Relaxed structures: amorphous Si42Ge27Te31

A learned potential made each cell by melting and quenching, and DFT then relaxed it at 0 K.

A cell of the glass, with its volume free (27 Ge, 42 Si and 31 Te atoms), relaxed in r2SCAN+rVV10:
100
Lattice="13.8898 0 0 0 13.8898 0 0 0 13.8898" pbc="T T T"
Ge 8.712 6.717 0.018
Si 13.404 1.98 0.2
Ge 5.23 4.887 0.242
Te 11.233 11.753 0.398
Si 9.79 3.049 0.92
Te 7.474 8.838 0.886
Si 1.709 1.709 0.983
Te 0.483 8.77 1.084
Te 8.602 0.794 1.173
Te 4.267 7.107 1.21
Si 12.232 7.277 1.33
Ge 1.773 5.708 1.434
Te 6.428 12.057 1.444
Si 11.989 2.968 1.739
Te 8.9 5.129 2.127
Ge 13.152 5.185 2.127
Te 2.612 11.9 2.074
Te 5.069 3.09 2.184
Si 2.555 3.531 2.197
Te 10.712 8.93 2.514
Ge 1.127 0.091 2.767
Si 12.004 1.809 3.759
Te 13.486 11.678 3.84
Te 9.527 12.511 4.137
Ge 12.588 9.163 4.437
Si 1.992 3.094 4.474
Si 13.115 5.458 4.45
Te 9.665 2.764 4.661
Te 2.104 8.727 4.75
Ge 11.877 13.453 4.816
Te 6.056 0.325 4.929
Te 2.593 0.708 4.939
Te 4.825 5.758 4.867
Te 6.121 9.925 4.894
Ge 13.545 3.141 5.011
Te 9.096 6.883 5.224
Si 8.492 0.493 5.424
Si 0.955 6.614 5.587
Si 4.431 8.169 5.655
Si 2.65 4.93 5.827
Si 11.386 6.011 5.891
Te 11.096 10.289 6.448
Te 5.886 2.597 6.512
Si 10.71 3.943 6.768
Si 12.591 2.603 7.148
Si 13.104 7.052 7.202
Ge 9.239 8.497 7.2
Ge 7.402 10.08 7.194
Ge 11.786 0.297 7.256
Ge 9.337 0.314 7.617
Si 12.705 9.182 8.078
Te 4.239 7.776 8.153
Te 1.013 10.346 8.226
Te 2.571 4.189 8.318
Te 6.984 5.53 8.34
Ge 8.39 12.081 8.452
Ge 9.258 4.195 8.64
Ge 0.001 3.712 8.814
Te 1.917 0.014 8.886
Ge 6.053 1.692 8.993
Si 5.987 9.439 8.971
Te 4.463 11.441 9.076
Si 12.95 5.874 9.2
Ge 8.536 1.947 9.3
Si 12.1 13.058 9.372
Ge 6.36 13.155 9.433
Ge 9.605 7.831 9.567
Si 10.721 5.665 9.918
Si 0.333 12.166 9.856
Si 11.332 9.375 9.959
Ge 10.313 11.535 10.021
Ge 4.127 2.76 10.444
Si 7.519 8.509 10.635
Si 13.795 2.411 10.768
Si 6.666 6.316 10.777
Si 11.948 0.911 10.911
Si 2.06 1.483 10.934
Te 0.392 7.186 11.099
Si 9.701 1.595 11.347
Te 4.267 6.848 11.278
Si 6.468 13.351 11.81
Si 12.203 8.58 11.942
Si 11.241 4.968 12.122
Ge 3.606 4.5 12.208
Si 9.503 11.665 12.325
Ge 0.434 12.054 12.293
Si 13.299 3.766 12.543
Si 7.764 9.982 12.524
Si 9.431 3.575 12.595
Si 8.61 13.83 12.64
Ge 7.416 5.021 12.672
Te 3.827 10.174 12.696
Te 5.291 1.495 12.793
Ge 1.315 5.193 12.925
Si 2.843 0.763 13.026
Si 5.981 11.429 13.01
Ge 12.687 13.803 12.982
Si 11.035 6.997 13.243
Si 13.137 10.217 13.313
Ge 2.581 12.308 13.439

A cell of the glass, with its volume free (27 Ge, 42 Si and 31 Te atoms), relaxed in r2SCAN+rVV10:
100
Lattice="13.8914 0 0 0 13.8914 0 0 0 13.8914" pbc="T T T"
Te 4.959 0.647 0.124
Te 11.549 0.581 0.125
Si 11.65 5.844 0.081
Si 1.49 5.084 0.174
Ge 9.767 4.376 0.529
Si 13.166 2.473 0.603
Te 4.653 6.823 0.832
Te 11.879 10.35 1.096
Si 1.756 11.108 1.116
Si 2.977 1.674 1.439
Si 0.924 7.022 1.418
Si 4.014 10.66 1.56
Te 8.604 7.723 2.043
Ge 2.038 3.846 2.129
Si 12.553 6.692 2.108
Te 8.561 12.007 2.236
Te 6.239 3.039 2.43
Si 4.007 8.552 2.574
Ge 6.487 13.741 2.675
Si 13.727 3.078 2.826
Si 5.19 5.287 2.824
Si 9.994 4.104 3.039
Ge 12.833 13.251 2.955
Si 0.796 11.627 3.142
Te 9.961 1.553 3.235
Ge 12.12 8.817 3.216
Si 1.875 7.946 3.351
Ge 4.944 11.923 3.402
Si 12.254 4.802 3.542
Si 2.491 0.889 3.604
Si 6.936 6.604 3.608
Si 3.244 4.623 4.028
Si 0.198 1.151 4.075
Ge 9.785 8.87 4.141
Si 2.748 12.551 4.136
Si 0.391 9.558 4.193
Ge 5.564 8.36 4.417
Si 8.492 10.936 4.51
Ge 8.51 5.164 4.654
Si 5.842 2.551 4.975
Si 6.191 10.554 4.997
Si 2.37 6.482 5.104
Ge 3.473 2.468 5.192
Te 12.052 12.001 5.237
Ge 9.206 0.884 5.622
Te 6.641 0.282 5.666
Ge 9.45 7.081 5.813
Si 9.672 12.467 5.905
Ge 12.497 4.984 6.041
Si 4.254 7.412 6.141
Si 7.177 3.993 6.231
Ge 0.013 1.197 6.468
Ge 0.512 10.273 6.582
Te 2.37 12.425 6.64
Ge 0.818 5.802 6.763
Ge 5.746 5.745 6.909
Si 12.252 2.846 7.129
Si 2.148 2.114 7.259
Si 11.055 6.43 7.388
Si 13.6 12.782 7.363
Si 10.07 2.065 7.534
Te 5.663 10.798 7.499
Te 7.636 7.555 7.691
Si 2.051 4.24 8.093
Te 12.176 8.6 8.076
Si 4.271 8.714 8.117
Si 8.358 3.526 8.217
Si 2.013 9.236 8.175
Te 9.486 12.076 8.409
Si 0.546 7.47 8.456
Te 4.409 4.739 8.948
Ge 9.233 5.673 9.01
Si 10.294 0.462 9.262
Si 12.708 2.946 9.435
Te 2.972 0.968 9.569
Te 6.876 2.193 9.793
Te 12.754 0.476 10.033
Ge 0.837 4.005 10.159
Te 1.623 10.632 10.245
Ge 4.856 7.485 10.333
Te 10.863 3.979 10.789
Te 0.626 6.531 10.794
Te 7.309 8.727 11.048
Ge 8.812 1.06 11.117
Si 8.697 6.663 11.288
Si 2.196 2.573 11.513
Ge 3.084 8.938 11.786
Te 10.377 11.502 11.835
Te 7.893 12.721 12.098
Ge 3.813 12.936 12.078
Te 10.917 7.631 12.222
Te 3.586 4.464 12.594
Ge 10.065 2.363 12.864
Ge 13.296 4.335 12.959
Te 7.642 5.085 13.005
Te 4.918 10.618 13.088
Te 1.208 12.766 13.05
Ge 1.311 1.476 13.629
Te 0.891 9.052 13.626
Ge 9.57 9.68 13.675

A cell of the glass, with its volume free (27 Ge, 42 Si and 31 Te atoms), relaxed in r2SCAN+rVV10:
100
Lattice="13.8235 0 0 0 13.8235 0 0 0 13.8235" pbc="T T T"
Si 4.762 2.091 0.202
Si 9.522 5.336 0.155
Ge 2.867 7.865 0.398
Si 2.381 1.946 0.536
Ge 2.395 5.443 0.543
Ge 13.436 12.97 0.532
Si 11.78 5.583 0.564
Si 8.714 3.176 0.676
Si 12.601 3.421 0.907
Ge 5.975 5.734 1.098
Si 7.757 9.014 1.283
Si 1.014 3.695 1.365
Si 7.122 12.992 1.375
Ge 11.183 0.111 1.5
Ge 8.158 6.688 1.614
Ge 3.442 12.05 1.678
Si 1.716 13.782 1.671
Te 5.946 1.224 2.319
Si 4.058 5.193 2.437
Si 9.256 12.745 2.373
Te 11.985 7.106 2.545
Si 3.662 8.531 2.52
Te 9.661 10.21 2.649
Ge 5.902 9.324 2.744
Si 5.707 11.702 2.701
Si 11.792 2.13 2.765
Ge 9.617 3.184 2.983
Te 2.005 10.301 3.029
Si 1.261 3.899 3.708
Te 12.871 12.1 3.736
Ge 10.365 5.468 3.847
Ge 0.865 0.205 3.916
Te 3.646 3.096 3.888
Si 8.254 6.566 3.989
Si 3.564 6.809 4.045
Ge 13.546 2.285 4.646
Ge 8.75 13.622 4.592
Te 1.211 6.217 4.764
Si 8.46 2.242 4.944
Te 6.869 4.605 4.852
Ge 6.98 8.453 4.852
Te 6.44 12.335 5.072
Ge 8.785 10.198 5.36
Te 2.803 13.497 5.555
Si 4.896 7.597 5.877
Te 11.317 8.898 5.897
Si 12.06 11.255 5.96
Te 11.535 4.886 6.091
Ge 10.343 12.888 6.419
Te 3.324 9.537 6.487
Si 9.972 2.937 6.62
Te 6.348 1.603 6.718
Si 13.583 1.754 7.127
Si 11.334 1.124 7.276
Si 7.164 5.333 7.332
Si 1.081 13.504 7.436
Te 0.067 11.148 7.644
Te 4.713 5.897 7.777
Te 8.511 7.415 7.803
Te 9.091 11.802 8.445
Ge 8.63 3.749 8.458
Te 0.254 5.907 8.628
Te 3.423 2.447 8.704
Si 7.365 1.784 8.961
Ge 3.375 10.233 9.074
Te 3.163 13.009 9.1
Ge 13.738 3.363 9.196
Si 11.081 1.019 9.568
Te 5.969 10.536 9.723
Ge 8.906 0.169 9.841
Ge 6.798 7.808 9.842
Ge 10.208 4.848 10.07
Ge 11.982 6.561 10.077
Te 11.19 9.021 10.103
Ge 5.517 2.357 10.355
Te 12.647 13.032 10.406
Si 11.715 3.062 10.537
Si 1.855 2.938 10.628
Te 1.993 8.594 10.559
Ge 8.847 8.245 11.225
Te 6.794 4.617 11.355
Si 3.091 13.245 11.739
Te 3.147 4.785 11.841
Si 9.009 5.926 11.825
Ge 5.065 0.712 12.102
Si 1.657 1.221 12.214
Si 8.91 13.593 12.178
Si 5.94 10.849 12.293
Si 13.323 0.514 12.427
Te 13.236 6.281 12.448
Si 11.95 2.335 12.744
Te 9.974 11.366 12.745
Ge 6.755 13.026 12.845
Si 1.997 9.677 12.869
Si 7.973 9.756 12.91
Te 5.161 7.417 13.011
Si 3.643 11.33 13.07
Te 13.448 10.482 13.353
Si 9.983 1.376 13.548
Si 6.487 3.708 13.749

A cell of the glass, with its volume free (27 Ge, 42 Si and 31 Te atoms), relaxed in r2SCAN+rVV10:
100
Lattice="13.9554 0 0 0 13.9554 0 0 0 13.9554" pbc="T T T"
Te 10.748 12.18 0.229
Ge 2.048 2.804 0.399
Te 6.512 12.456 0.356
Ge 0.879 5.131 0.664
Te 12.163 8.527 0.98
Ge 6.196 1.054 1.152
Ge 0.702 9.523 1.228
Si 8.599 6.593 1.295
Te 7.906 9.04 1.42
Te 0.201 12.183 1.704
Si 6.754 5.228 1.864
Ge 4.666 6.493 1.957
Te 4.39 9.104 2.078
Te 2.827 1.306 2.404
Te 11.562 4.597 2.652
Si 10.013 6.508 3.145
Ge 1.169 5.049 3.202
Si 11.268 8.439 3.295
Te 13.052 1.062 3.516
Te 8.802 2.175 3.507
Te 10.2 12.511 3.607
Si 0.721 9.152 3.693
Ge 1.169 2.637 3.881
Ge 3.242 6.095 3.889
Si 7.439 4.252 3.974
Si 7.82 9.383 4.037
Si 2.939 8.53 4.138
Te 6.049 11.257 4.255
Si 9.999 10.107 4.423
Si 12.994 7.901 4.748
Te 5.163 1.035 4.869
Si 8.751 5.926 5.026
Si 13.824 5.773 5.104
Te 0.201 11.239 5.097
Si 11.977 4.394 5.16
Si 12.028 2.136 5.511
Si 5.895 3.383 5.495
Ge 3.673 10.453 5.516
Si 4.257 5.026 5.745
Si 7.502 7.755 5.754
Si 9.304 13.388 5.775
Si 9.798 1.689 5.864
Ge 6.906 13.268 5.883
Te 1.751 2.121 6.482
Si 10.281 5.103 6.606
Ge 5.407 6.96 6.615
Si 10.397 9.936 6.734
Si 12.268 8.541 6.919
Si 1.026 6.036 7.185
Si 0.181 9.894 7.249
Si 4.187 8.917 7.307
Si 2.705 4.473 7.395
Ge 13.192 1.613 7.508
Te 2.6 12.79 7.499
Si 9.222 3.219 7.618
Ge 10.307 12.176 7.571
Si 6.86 3.328 7.652
Ge 1.905 8.253 7.698
Ge 8.671 8.637 7.829
Ge 11.497 6.535 8.175
Si 6.409 13.397 8.192
Te 6.778 5.701 8.48
Ge 12.411 13.326 8.474
Ge 0.462 11.797 8.707
Si 13.531 5.461 8.959
Si 8.322 12.306 8.991
Si 4.511 12.297 9.055
Ge 5.921 1.628 9.288
Si 4.992 9.991 9.257
Ge 7.404 10.117 9.342
Si 13.38 3.116 9.393
Te 3.576 4.283 9.641
Si 9.89 7.454 9.672
Si 9.499 3.316 10.026
Ge 1.791 8.412 10.168
Te 1.234 1.609 10.422
Si 11.449 0.065 10.594
Si 0.895 10.59 10.71
Ge 7.885 1.754 10.839
Ge 11.598 2.448 10.802
Te 12.286 10.482 10.809
Ge 9.086 13.57 10.816
Ge 8.882 5.546 10.903
Te 4.458 13.856 11.007
Te 0.189 6.589 11.174
Te 4.196 8.687 11.266
Te 6.392 5.739 11.894
Ge 10.631 8.43 11.899
Te 8.076 9.605 11.893
Si 12.283 12.615 12.257
Te 2.306 11.604 12.511
Ge 8.586 12.179 12.772
Si 0.607 1.437 12.915
Te 4.488 2.464 13.188
Te 12.304 2.574 13.338
Te 10.13 5.786 13.326
Si 0.383 13.065 13.323
Te 8.172 2.273 13.501
Si 6.366 4.089 13.786
Te 3.251 6.156 13.755

A cell of the glass, with its volume free (27 Ge, 42 Si and 31 Te atoms), relaxed in r2SCAN+rVV10:
100
Lattice="13.9051 0 0 0 13.9051 0 0 0 13.9051" pbc="T T T"
Si 11.455 10.633 0.003
Ge 13.067 4.581 0.09
Ge 5.71 10.92 0.145
Si 12.776 7.135 0.158
Si 1.897 10.843 0.158
Ge 9.126 1.794 0.597
Ge 6.748 4.86 0.697
Te 10.515 8.281 0.683
Si 3.713 12.1 0.859
Ge 12.699 0.487 1.171
Si 2.566 5.269 1.346
Te 10.642 3.935 1.387
Te 6.327 0.434 1.583
Si 4.56 4.136 1.714
Si 4.23 1.829 1.762
Ge 2.511 7.606 1.76
Ge 0.097 8.085 2.031
Si 0.543 10.439 2.018
Te 12.314 11.792 2.147
Te 7.364 10.906 2.184
Te 7.283 6.997 2.366
Te 0.571 4.274 2.676
Ge 11.954 2.364 3.203
Si 3.6 12.182 3.152
Ge 4.01 8.417 3.517
Ge 10.384 8.804 3.47
Ge 3.598 0.608 3.719
Ge 5.263 10.563 3.727
Te 9.811 0.491 3.773
Te 7.6 3.69 3.88
Ge 9.603 6.342 3.944
Si 1.682 11.097 3.946
Ge 7.111 1.11 4.044
Si 5.109 4.359 3.976
Si 5.509 6.661 4.129
Te 0.982 1.157 4.275
Te 12.774 7.798 4.306
Te 2.33 9.117 5.448
Si 0.834 12.741 5.359
Si 5.107 1.029 5.53
Te 11.797 4.152 5.539
Ge 0.479 5.134 5.473
Te 8.112 11.381 5.669
Ge 4.368 3.322 6.06
Si 5.652 10.911 6.106
Te 12.341 12.01 6.144
Si 10.38 0.16 6.289
Ge 1.843 3.009 6.31
Ge 6.162 7.134 6.364
Te 8.828 7.152 6.542
Si 4.659 13.002 6.81
Te 7.898 1.936 7.089
Si 2.31 13.022 7.146
Ge 11.617 2.036 7.15
Si 5.314 5.151 7.534
Ge 4.939 8.994 7.481
Si 9.077 12.564 7.684
Si 1.63 1.235 7.976
Te 12.766 8.485 8.056
Ge 1.441 9.153 8.279
Si 13.288 0.952 8.407
Si 9.84 2.815 8.577
Ge 9.204 5.217 8.564
Si 13.119 12.518 8.6
Te 3.092 5.667 8.684
Ge 1.41 11.559 8.799
Si 7.678 0.072 8.863
Si 5.398 13.38 9.005
Te 9.755 10.68 9.209
Te 13.524 4.936 9.384
Te 6.809 8.856 9.365
Te 6.807 4.714 9.485
Si 2.846 7.996 9.87
Te 4.71 1.728 10.012
Si 12.344 7.054 10.061
Si 2.251 1.072 10.237
Si 11.651 11.873 10.322
Ge 9.148 1.268 10.4
Si 12.707 1.444 10.573
Si 4.526 11.832 10.59
Te 9.956 6.626 10.678
Ge 4.687 9.394 10.69
Si 2.304 12.632 10.728
Si 11.042 0.051 11.279
Ge 12.637 3.644 11.524
Si 0.724 2.048 11.78
Si 1.752 7.541 11.915
Ge 13.346 8.181 11.955
Si 12.848 10.615 11.967
Te 6.395 12.547 12.13
Te 8.045 2.716 12.284
Si 0.803 12.027 12.416
Te 6.191 6.672 12.61
Te 2.034 5.11 12.746
Si 5.026 8.85 13.016
Si 0.479 0.291 13.327
Si 10.779 0.247 13.567
Si 2.799 8.746 13.603
Te 9.411 11.981 13.585
Te 3.143 0.508 13.727

A cell of the glass, with its volume free (27 Ge, 42 Si and 31 Te atoms), relaxed in r2SCAN+rVV10:
100
Lattice="13.9459 0 0 0 13.9459 0 0 0 13.9459" pbc="T T T"
Te 6.771 3.547 0.229
Si 4.061 6.452 0.242
Ge 13.013 9.785 0.21
Si 1.885 11.609 0.212
Te 8.795 0.489 0.496
Ge 6.017 7.715 0.547
Si 8.934 9.548 0.727
Te 13.475 5.748 0.944
Si 7.323 11.228 0.966
Si 5.374 9.951 1.134
Si 12.553 0.137 1.334
Te 1.383 2.776 1.313
Si 2.915 13.287 1.326
Si 5.406 1.783 1.407
Si 11.052 10.039 1.539
Si 8.004 7.686 1.867
Si 0.537 10.71 1.901
Si 0.899 0.356 2.014
Te 11.755 2.433 2.141
Te 9.971 6.161 2.142
Te 1.773 8.572 2.541
Si 7.812 13.083 2.451
Ge 3.693 2.926 2.643
Te 3.406 5.599 2.625
Ge 11.618 12.197 2.597
Ge 11.578 8.121 2.977
Ge 4.252 10.317 3.25
Si 4.194 12.764 3.201
Si 5.979 0.394 3.252
Ge 13.784 6.862 3.407
Te 8.493 3.291 3.905
Ge 9.781 13.298 3.869
Ge 6.985 7.721 4.039
Si 10.437 1.678 4.143
Ge 13.467 11.434 4.085
Ge 0.633 13.758 4.32
Si 5.107 6.243 4.55
Te 6.344 10.115 4.918
Ge 3.395 2.57 5.105
Si 2.831 13.087 5.053
Te 11.836 4.932 5.421
Te 10.565 8.764 5.372
Ge 6.679 1.394 5.498
Te 1.21 3.858 5.701
Si 8.645 7.18 5.656
Si 0.008 1.6 5.826
Si 9.306 4.895 5.765
Te 5.506 4.005 5.883
Si 11.742 2.424 5.976
Te 2.318 10.823 6.003
Te 3.491 7.121 6.211
Ge 4.276 0.545 6.305
Te 10.025 12.401 6.301
Ge 4.526 9.574 6.981
Te 0.179 8.149 7.171
Ge 11.755 6.986 7.822
Ge 0.745 0.618 7.888
Te 7.501 7.461 7.942
Te 13.584 12.125 7.944
Te 8.682 4.06 8.077
Ge 10.733 2.502 8.161
Te 6.481 11.955 8.177
Ge 10.083 0.164 8.291
Te 3.191 0.912 8.662
Te 10.952 9.727 8.924
Si 7.113 9.709 9.118
Ge 1.082 9.577 9.261
Si 12.012 13.362 9.561
Ge 8.096 13.48 9.588
Te 13.351 5.36 9.723
Ge 13.566 1.258 9.928
Ge 2.403 11.877 9.9
Si 12.106 3.115 10.098
Te 6.309 1.186 10.547
Si 12.931 9.395 10.497
Te 3.134 7.663 10.553
Si 9.002 10.014 10.562
Ge 5.367 9.275 10.736
Te 6.559 5.582 11.138
Si 4.272 11.298 11.444
Si 9.021 12.182 11.394
Te 3.096 3.697 11.465
Ge 12.703 7.269 11.566
Si 11.322 12.662 11.697
Si 0.532 0.598 12.04
Te 10.216 6.494 12.025
Si 1.059 12.255 12.023
Si 12.951 11.057 12.131
Si 6.673 7.877 12.218
Si 5.475 13.299 12.157
Te 10.969 2.81 12.343
Si 8.905 8.606 12.433
Si 4.94 4.717 12.887
Ge 12.247 0.554 12.964
Si 2.353 1.845 12.988
Si 2.562 7.997 13.123
Si 7.528 12.684 13.123
Si 0.179 7.7 13.515
Ge 3.606 10.174 13.477
Si 4.171 0.566 13.763
